Relaxed crystal structures

ZrFe2SiB (Cmcm), relaxed in r2SCAN:
{"group": "Cmcm", "cell": {"a": 3.614, "b": 10.303, "c": 6.922}, "sites": [["Zr", "4c", 0, 0.4641, 0.25], ["Fe", "8f", 0, 0.1773, 0.0642], ["Si", "4c", 0, 0.745, 0.25], ["B", "4a", 0, 0, 0]]}

TiFe2SiB (Cmcm), relaxed in r2SCAN:
{"group": "Cmcm", "cell": {"a": 3.164, "b": 10.893, "c": 6.957}, "sites": [["Ti", "4c", 0, 0.4774, 0.25], ["Fe", "8f", 0, 0.1692, 0.0613], ["Si", "4c", 0, 0.7625, 0.25], ["B", "4a", 0, 0, 0]]}

Fe2GaGe2 (C2/m), relaxed in r2SCAN:
{"group": "C2/m", "cell": {"a": 7.187, "b": 4.319, "c": 4.805, "beta": 93.13}, "sites": [["Fe", "4i", 0.343, 0, 0.8726], ["Ga", "2a", 0, 0, 0], ["Ge", "4i", 0.3249, 0, 0.364]]}

Li2Mn2Fe7Ge9 (Cmmm), relaxed in r2SCAN:
{"group": "Cmmm", "cell": {"a": 5.048, "b": 8.689, "c": 12.427}, "sites": [["Li", "4k", 0, 0, 0.204], ["Mn", "4e", 0.25, 0.25, 0], ["Fe", "2b", 0.5, 0, 0], ["Fe", "4l", 0, 0.5, 0.333], ["Fe", "8m", 0.25, 0.25, 0.3338], ["Ge", "2a", 0, 0, 0], ["Ge", "8n", 0, 0.333, 0.1696], ["Ge", "4j", 0, 0.3343, 0.5], ["Ge", "4k", 0, 0, 0.3993]]}

Mg2Mn4Fe5Ge9 (Cmm2), relaxed in r2SCAN:
{"group": "Cmm2", "cell": {"a": 5.097, "b": 8.883, "c": 12.59}, "sites": [["Mg", "2a", 0, 0, 0.203], ["Mg", "2a", 0, 0, 0.7996], ["Mn", "4c", 0.25, 0.25, 0.0027], ["Mn", "2b", 0, 0.5, 0.0009], ["Mn", "2b", 0, 0.5, 0.3364], ["Fe", "4c", 0.25, 0.25, 0.3371], ["Fe", "2b", 0, 0.5, 0.669], ["Fe", "4c", 0.25, 0.25, 0.6679], ["Ge", "2a", 0, 0, 0.0013], ["Ge", "4e", 0, 0.3339, 0.1728], ["Ge", "4e", 0, 0.3322, 0.8323], ["Ge", "4e", 0, 0.3333, 0.5026], ["Ge", "2a", 0, 0, 0.4038], ["Ge", "2a", 0, 0, 0.5984]]}
